Relaxed structures: InP/In0.5Ga0.5As on In0.5Ga0.5As(001)

Each layer is strained to the substrate's lattice, and an alloy is one quasirandom cell.

A superlattice of the two layers (As24Ga12In36P24), relaxed in r2SCAN:
96
Lattice="8.3 0 0 0 8.3 0 0 0 35.298" pbc="T T T"
In 8.283 4.171 0.719
In 4.166 8.276 0.725
In 8.284 8.277 0.719
In 4.166 4.172 0.768
P 2.063 4.17 2.199
P 6.237 4.153 2.235
P 2.073 8.277 2.185
P 6.227 8.294 2.22
In 2.072 2.07 3.655
In 6.229 2.07 3.695
In 2.071 6.228 3.697
In 6.23 6.228 3.706
P 0.011 2.072 5.157
P 4.14 2.074 5.151
P 0.003 6.226 5.176
P 4.148 6.224 5.169
In 0.003 0.004 6.641
In 4.148 0.003 6.637
In 0.004 4.144 6.641
In 4.148 4.144 6.638
P 2.075 0 8.114
P 6.226 0.001 8.111
P 2.076 4.148 8.12
P 6.225 4.147 8.116
In 2.073 2.071 9.591
In 6.228 2.071 9.591
In 2.073 6.227 9.591
In 6.228 6.227 9.591
P 0.001 2.071 11.071
P 4.149 2.063 11.058
P 0.002 6.227 11.075
P 4.148 6.235 11.063
In 0.005 4.146 12.547
In 4.146 4.146 12.512
In 0.004 0.002 12.557
In 4.146 0.002 12.555
P 2.075 0.011 14.047
P 6.225 0.003 14.03
P 2.093 4.138 14.007
P 6.207 4.147 13.99
In 2.094 2.093 15.528
In 6.206 2.093 15.486
In 2.093 6.207 15.484
In 6.206 6.207 15.475
P 8.296 6.136 16.925
P 4.172 2.071 17.03
P 8.279 2.169 16.961
P 4.153 6.227 16.994
Ga 4.163 4.166 18.268
Ga 8.279 4.169 18.258
Ga 4.167 8.28 18.286
In 8.278 8.287 18.322
As 2.072 4.153 19.585
As 2.191 0.004 19.714
As 6.22 4.227 19.663
As 6.103 8.213 19.791
In 2.122 2.122 21.223
In 6.186 2.112 21.225
In 2.11 6.184 21.219
Ga 6.179 6.178 21.174
As 8.178 6.221 22.598
As 0.004 2.068 22.733
As 4.265 6.118 22.723
As 4.154 2.185 22.86
In 8.261 4.188 24.238
In 8.253 8.252 24.246
Ga 4.194 4.194 24.25
In 4.189 8.262 24.252
As 2.181 4.258 25.652
As 6.122 4.156 25.771
As 2.071 8.19 25.772
As 6.221 0.007 25.892
In 2.111 2.112 27.172
Ga 6.183 2.119 27.197
Ga 2.115 6.184 27.164
Ga 6.193 6.194 27.179
As 0.004 6.115 28.474
As 8.195 2.194 28.585
As 4.155 6.22 28.594
As 4.252 2.077 28.707
Ga 4.183 4.187 30.018
Ga 8.26 4.195 29.998
Ga 4.194 8.26 30.019
In 8.268 8.268 29.972
As 2.067 4.156 31.307
As 2.168 0.001 31.382
As 6.226 4.264 31.435
As 6.144 8.191 31.509
In 2.095 2.1 32.921
In 6.21 2.097 32.933
In 2.09 6.207 32.927
Ga 6.208 6.208 32.958
As 4.24 6.202 34.426
As 8.21 6.224 34.39
As 0.006 2.075 34.474
As 4.148 2.094 34.513
